Relaxed surfaces of TiHf2Ir3Zn3 (Cmcm)

Miller indices refer to the conventional cell with roughly a = 4.2 Å, b = 8.8 Å, c = 15.6 Å. A slab's termination, or an adsorbate's site, needn't be the most stable one. Unless it was free, the lattice is the bulk crystal's, which may come from another functional.

A (130) slab (20 Hf, 30 Ir, 10 Ti and 30 Zn atoms), relaxed in r2SCAN:
90
Lattice="7.7597 0 0 0 15.3166 0 0 0 25.7986" pbc="T T F"
Ir 3.207 1.361 7.683
Ir 3.207 6.298 7.683
Hf 5.872 1.298 7.768
Zn 0.903 2.595 7.789
Zn 0.903 5.063 7.789
Hf 5.872 6.36 7.768
Zn 0.907 7.674 7.775
Zn 0.905 10.205 7.795
Ir 3.217 11.487 7.8
Zn 0.905 12.77 7.795
Zn 0.907 15.301 7.775
Ti 5.888 11.487 7.909
Hf 3.778 8.916 8.37
Hf 3.778 14.058 8.37
Ti 3.867 3.829 8.477
Ir 6.49 8.95 8.508
Ir 6.49 14.025 8.508
Ir 6.484 3.829 8.557
Ir 7.54 1.336 9.943
Ir 7.54 6.322 9.943
Ir 7.565 11.487 9.969
Hf 2.487 1.302 10.089
Hf 2.487 6.357 10.089
Ti 2.498 11.487 10.067
Zn 5.322 10.23 10.45
Zn 5.322 12.745 10.45
Zn 5.326 0.003 10.454
Zn 5.329 2.581 10.494
Zn 5.329 5.077 10.494
Zn 5.326 7.655 10.454
Ti 0.436 3.829 10.845
Hf 0.411 8.943 10.762
Hf 0.411 14.032 10.762
Ir 3.095 3.829 10.948
Ir 3.109 8.963 10.929
Ir 3.109 14.012 10.929
Ir 4.178 1.326 12.459
Hf 6.876 1.285 12.543
Ir 4.178 6.332 12.459
Hf 6.876 6.373 12.543
Ir 4.199 11.487 12.467
Ti 6.853 11.487 12.497
Zn 1.938 0 12.899
Zn 1.94 2.58 12.922
Zn 1.94 5.078 12.922
Zn 1.938 7.658 12.899
Zn 1.936 10.239 12.877
Zn 1.936 12.736 12.877
Ti 4.782 3.829 13.302
Ir 7.437 3.829 13.332
Hf 4.759 8.944 13.255
Ir 7.457 8.984 13.34
Hf 4.759 14.031 13.255
Ir 7.457 13.991 13.34
Ir 0.766 1.304 14.87
Ir 0.766 6.354 14.87
Ir 0.781 11.487 14.85
Hf 3.464 1.285 15.036
Hf 3.464 6.373 15.036
Ti 3.439 11.487 14.953
Zn 6.313 2.572 15.349
Zn 6.313 5.086 15.349
Zn 6.309 7.661 15.345
Zn 6.307 10.24 15.305
Zn 6.307 12.735 15.305
Zn 6.309 15.314 15.345
Ti 1.377 3.829 15.731
Hf 1.388 8.96 15.709
Hf 1.388 14.015 15.709
Ir 4.07 3.829 15.83
Ir 4.096 8.994 15.856
Ir 4.096 13.981 15.856
Ir 5.151 11.487 17.242
Ir 5.146 1.292 17.29
Ir 5.146 6.366 17.29
Ti 0.008 11.487 17.321
Hf 0.098 1.258 17.429
Hf 0.098 6.4 17.429
Ti 5.747 3.829 17.89
Zn 2.969 0.015 18.023
Zn 2.971 2.546 18.004
Ir 0.658 3.829 17.998
Zn 2.971 5.112 18.004
Zn 2.969 7.643 18.023
Hf 5.764 8.957 18.031
Zn 2.972 10.253 18.009
Zn 2.972 12.722 18.009
Hf 5.764 14.018 18.031
Ir 0.668 9.019 18.116
Ir 0.668 13.956 18.116

A (010) slab (12 Hf, 18 Ir, 6 Ti and 18 Zn atoms), relaxed in r2SCAN:
54
Lattice="4.191 0 0 0 15.3166 0 0 0 28.6582" pbc="T T F"
Zn 0 7.719 7.605
Zn 0 5.037 7.668
Zn 0 10.774 7.929
Ir 2.096 9.18 8.475
Ir 2.096 13.792 8.52
Ir 2.096 3.816 8.676
Hf 2.096 6.371 9.388
Hf 2.096 1.195 9.451
Ti 2.096 11.545 9.67
Hf 0 13.954 10.036
Ti 0 3.764 10.122
Hf 0 8.981 10.103
Ir 0 1.223 11.078
Ir 0 6.362 11.086
Ir 0 11.491 11.215
Zn 2.096 2.537 11.998
Zn 2.096 5.045 11.959
Zn 2.096 7.636 12.034
Zn 2.096 10.227 12.137
Zn 2.096 15.277 12.07
Zn 2.096 12.709 12.173
Ir 0 3.801 12.953
Ir 0 8.958 12.985
Ir 0 13.972 13
Hf 0 1.257 13.987
Hf 0 6.353 13.957
Ti 0 11.468 14.108
Ti 2.096 3.809 14.55
Hf 2.096 8.915 14.671
Hf 2.096 14.011 14.701
Ir 2.096 1.3 15.673
Ir 2.096 6.314 15.658
Ir 2.096 11.459 15.705
Zn 0 2.568 16.521
Zn 0 5.051 16.485
Zn 0 7.619 16.589
Zn 0 15.295 16.625
Zn 0 10.196 16.66
Zn 0 12.703 16.699
Ir 2.096 3.833 17.444
Ir 2.096 8.881 17.581
Ir 2.096 14.021 17.572
Ti 2.096 11.423 18.536
Hf 2.096 1.323 18.556
Hf 2.096 6.296 18.622
Ti 0 3.886 18.988
Hf 0 8.853 19.208
Hf 0 14.029 19.27
Ir 0 11.474 19.982
Ir 0 6.134 20.138
Ir 0 1.522 20.183
Zn 2.096 3.116 20.729
Zn 2.096 12.695 20.99
Zn 2.096 0.061 21.053

A (001) slab (8 Hf, 12 Ir, 4 Ti and 12 Zn atoms), relaxed in r2SCAN:
36
Lattice="4.191 0 0 0 9.0977 0 0 0 30.3166" pbc="T T F"
Zn 0 9.084 7.607
Hf 0 2.603 8.818
Ir 2.096 0.925 8.894
Hf 2.096 7.214 8.903
Ir 0 5.608 9.071
Zn 2.096 4.387 9.84
Zn 0 0.09 10.183
Ir 0 3.541 11.279
Ti 2.096 1.972 11.361
Ti 0 6.544 11.351
Ir 2.096 8.18 11.353
Zn 2.096 4.574 12.469
Zn 0 9.042 12.663
Ir 0 5.469 13.788
Ir 2.096 0.918 13.869
Hf 0 2.591 13.852
Hf 2.096 7.151 13.884
Zn 2.096 4.521 15.088
Zn 0 0.027 15.228
Ir 0 3.631 16.448
Hf 0 6.495 16.433
Hf 2.096 1.958 16.464
Ir 2.096 8.177 16.529
Zn 2.096 4.604 17.654
Zn 0 9.073 17.848
Ir 2.096 1.008 19.037
Ti 0 2.577 18.956
Ir 0 5.466 18.963
Ti 2.096 7.103 18.966
Zn 2.096 4.459 20.133
Zn 0 0.161 20.477
Ir 2.096 8.038 21.245
Ir 0 3.623 21.422
Hf 0 6.432 21.414
Hf 2.096 1.945 21.499
Zn 2.096 4.563 22.71

A (023) slab (16 Hf, 24 Ir, 8 Ti and 24 Zn atoms), relaxed in r2SCAN with the first 30 atoms held:
72
Lattice="4.191 0 0 2.0955 20.514 0 0 0 28.0106" pbc="T T F"
Hf 2.096 8.315 11.517
Hf 4.191 15.13 11.538
Ti 4.191 1.491 11.557
Ir 2.096 19.423 12.419
Ir 2.096 5.671 12.487
Ir 4.191 12.572 12.481
Zn 4.191 4.121 12.632
Zn 2.096 11.009 12.603
Zn 4.191 17.822 12.618
Ir 4.191 9.459 12.748
Ir 2.096 2.558 12.754
Ir 2.096 16.221 12.816
Hf 2.096 0 13.697
Hf 4.191 6.815 13.718
Ti 2.096 13.639 13.678
Zn 4.191 2.257 14.293
Zn 2.096 9.078 14.316
Zn 4.191 15.899 14.339
Hf 4.191 11.341 14.914
Hf 2.096 18.156 14.934
Ti 2.096 4.517 14.953
Ir 2.096 1.935 15.815
Ir 4.191 8.697 15.884
Ir 2.096 15.598 15.877
Zn 4.191 0.334 16.014
Zn 2.096 7.147 16.028
Zn 4.191 14.035 16
Ir 2.096 12.486 16.144
Ir 4.191 5.584 16.15
Ir 4.191 19.247 16.213
Zn 2.096 3.225 7.534
Zn 4.191 10.129 7.636
Zn 2.096 17.156 7.593
Hf 4.191 5.208 8.236
Hf 2.096 12.08 8.283
Ti 4.191 18.914 8.388
Zn 2.096 1.065 9.006
Zn 2.096 14.825 9.028
Ir 4.191 16.452 9.03
Ir 4.191 2.665 9.05
Zn 4.191 7.972 9.091
Ir 2.096 9.605 9.124
Ir 2.096 6.343 9.398
Ir 4.191 13.184 9.439
Ir 2.096 20.009 9.387
Hf 2.096 3.744 10.323
Ti 4.191 10.625 10.329
Hf 2.096 17.477 10.354
Zn 4.191 6.084 10.936
Zn 4.191 19.89 10.935
Zn 2.096 12.957 10.965
Hf 4.191 3.042 17.114
Hf 2.095 9.876 17.115
Ti 4.191 16.667 17.07
Zn 2.095 5.229 17.679
Zn 4.191 12.095 17.716
Zn 2.095 18.789 17.721
Hf 2.095 0.719 18.299
Ti 4.191 7.604 18.3
Hf 2.095 14.476 18.306
Ir 4.191 5.053 19.228
Ir 2.095 11.891 19.284
Ir 4.191 18.7 19.286
Ir 2.096 8.649 19.398
Ir 4.191 15.623 19.415
Ir 4.191 1.796 19.477
Zn 2.095 3.398 19.677
Zn 4.191 10.211 19.69
Zn 2.095 17.119 19.772
Ti 2.096 19.845 20.203
Hf 2.096 6.227 20.291
Hf 4.191 13.091 20.338

A (131) slab (20 Hf, 30 Ir, 10 Ti and 30 Zn atoms), relaxed in r2SCAN with the first 34 atoms held:
90
Lattice="7.7597 0 0 3.3954 15.5123 0 0 0 27.0101" pbc="T T F"
Ti 3.834 2.942 11.316
Ir 6.471 2.93 11.386
Zn 8.729 6.783 11.543
Ir 3.226 10.636 11.7
Ti 5.864 10.625 11.77
Zn 8.732 9.331 11.956
Hf 3.811 8.003 12.096
Ir 6.493 8.018 12.233
Zn 8.732 11.796 12.352
Ir 7.568 0.221 12.487
Hf 2.491 0.164 12.612
Zn 8.729 14.345 12.756
Hf 3.811 13.014 12.899
Ir 6.493 12.957 13.025
Zn 5.33 1.382 13.16
Ir 7.568 5.16 13.279
Hf 2.491 5.175 13.416
Zn 5.33 3.847 13.555
Ti 8.198 2.553 13.742
Ir 3.076 2.541 13.812
Zn 5.333 6.394 13.969
Ir 7.59 10.247 14.126
Ti 2.468 10.236 14.195
Zn 5.337 8.942 14.382
Hf 8.175 7.614 14.521
Ir 3.098 7.628 14.658
Zn 5.337 11.407 14.778
Ir 7.568 15.344 14.912
Hf 10.251 15.287 15.038
Zn 5.333 13.956 15.182
Hf 8.175 12.625 15.325
Ir 3.098 12.568 15.451
Zn 1.934 0.993 15.586
Ir 4.173 4.771 15.705
Zn 7.708 15.15 7.633
Zn 7.82 12.599 7.698
Ir 6.602 0.977 7.813
Hf 1.523 0.964 7.899
Zn 4.313 2.21 8.115
Hf 10.563 13.937 8.104
Ir 5.55 13.858 8.325
Zn 4.305 4.634 8.517
Ir 6.604 5.888 8.581
Hf 1.51 5.932 8.691
Zn 4.293 7.2 8.916
Ti 7.25 3.341 8.978
Ir 2.124 3.307 9.055
Zn 4.338 9.638 9.421
Ir 6.625 11.019 9.375
Ti 9.175 10.955 9.556
Hf 7.172 8.369 9.688
Ir 2.121 8.365 9.844
Zn 4.302 12.13 9.762
Ir 3.173 0.634 10.069
Hf 5.86 0.569 10.189
Zn 4.325 14.728 10.367
Hf 7.153 13.43 10.479
Ir 9.871 13.326 10.552
Zn 0.951 1.775 10.764
Ir 3.177 5.546 10.845
Hf 5.877 5.569 10.971
Zn 0.962 4.232 11.159
Hf 6.868 4.786 15.84
Zn 1.942 3.473 15.982
Ti 4.783 2.172 16.158
Ir 7.463 2.161 16.236
Zn 1.955 6.019 16.394
Zn 9.654 8.677 16.638
Ir 4.193 9.887 16.582
Ti 6.842 9.863 16.646
Hf 4.796 7.208 16.91
Ir 7.476 7.256 17.078
Ir 4.194 14.958 17.301
Zn 9.844 11.177 17.434
Hf 6.912 14.893 17.432
Hf 4.869 12.298 17.637
Ir 7.471 12.136 17.788
Zn 9.74 13.66 17.753
Ir 8.524 4.44 18.097
Zn 6.379 0.584 18.199
Hf 3.484 4.406 18.236
Ti 1.378 1.829 18.293
Ir 4.054 1.815 18.413
Zn 6.369 3.088 18.61
Ir 8.535 9.422 18.722
Ti 3.329 9.245 18.868
Zn 6.317 5.587 18.982
Hf 9.103 6.831 19.219
Ir 4.031 6.907 19.306
Zn 6.262 8.35 19.315
